Relaxed surfaces of TaNb2Ga2C2 (P63/mmc)

Miller indices refer to the conventional cell with roughly a = 3.1 Å, c = 23.8 Å. A slab's termination, or an adsorbate's site, needn't be the most stable one. Unless it was free, the lattice is the bulk crystal's, which may come from another functional.

A (0001) slab (8 C, 8 Ga, 8 Nb and 4 Ta atoms), relaxed in r2SCAN:
28
Lattice="3.1193 0 0 0 5.4028 0 0 0 36.2607" pbc="T T F"
Ga 0.918 2.426 7.345
Ga 0.612 5.128 7.345
Nb 1.563 0.965 9.578
Nb 3.087 3.667 9.578
C 3.119 1.852 10.844
C 1.531 4.554 10.844
Ta 3.105 0.051 12.161
Ta 1.545 2.752 12.161
C 1.545 0.954 13.45
C 3.105 3.655 13.45
Nb 3.104 1.856 14.688
Nb 1.546 4.558 14.688
Ga 3.097 0.056 16.879
Ga 1.552 2.757 16.879
Ga 3.097 0.056 19.341
Ga 1.552 2.757 19.341
Nb 3.104 1.856 21.531
Nb 1.546 4.558 21.531
C 1.545 0.954 22.77
C 3.105 3.655 22.77
Ta 3.105 0.051 24.059
Ta 1.545 2.752 24.059
C 3.119 1.852 25.375
C 1.531 4.554 25.375
Nb 1.563 0.965 26.642
Nb 3.087 3.667 26.642
Ga 0.918 2.426 28.875
Ga 0.612 5.128 28.875

A (10-10) slab (16 C, 16 Ga, 16 Nb and 8 Ta atoms), relaxed in r2SCAN:
56
Lattice="3.1193 0 0 0 23.8234 0 0 0 28.4071" pbc="T T F"
Ga 0 4.698 7.904
Ga 0 7.214 7.904
Nb 1.56 2.484 8.554
Nb 1.56 9.427 8.554
C 0 1.195 9.184
C 0 10.716 9.184
Ta 1.56 0.06 10.263
Ga 1.56 4.742 10.34
Ga 1.56 7.169 10.34
Ta 1.56 11.852 10.263
Nb 0 2.561 11.043
Nb 0 9.35 11.043
C 0 13.284 10.974
C 0 22.451 10.974
Nb 1.56 14.346 11.939
Nb 1.56 21.389 11.939
C 1.56 1.286 11.951
C 1.56 10.625 11.951
Ga 0 16.609 12.776
Ga 0 19.126 12.776
Ta 0 0.008 12.906
Ga 0 4.731 12.948
Ga 0 7.181 12.948
Ta 0 11.904 12.906
Nb 1.56 2.531 13.723
Nb 1.56 9.381 13.723
C 1.56 13.229 13.746
C 1.56 22.506 13.746
C 0 1.317 14.661
C 0 10.595 14.661
Nb 0 14.443 14.684
Nb 0 21.293 14.684
Ta 1.56 11.92 15.501
Ga 1.56 16.643 15.459
Ga 1.56 19.092 15.459
Ta 1.56 23.815 15.501
Ga 1.56 4.697 15.631
Ga 1.56 7.214 15.631
Nb 0 2.435 16.468
Nb 0 9.477 16.468
C 0 13.198 16.456
C 0 22.537 16.456
C 1.56 1.372 17.433
C 1.56 10.539 17.433
Nb 1.56 14.473 17.364
Nb 1.56 21.262 17.364
Ta 0 11.972 18.144
Ga 0 16.654 18.068
Ga 0 19.081 18.068
Ta 0 23.763 18.144
C 1.56 13.107 19.223
C 1.56 22.628 19.223
Nb 0 14.396 19.853
Nb 0 21.339 19.853
Ga 1.56 16.61 20.503
Ga 1.56 19.125 20.503
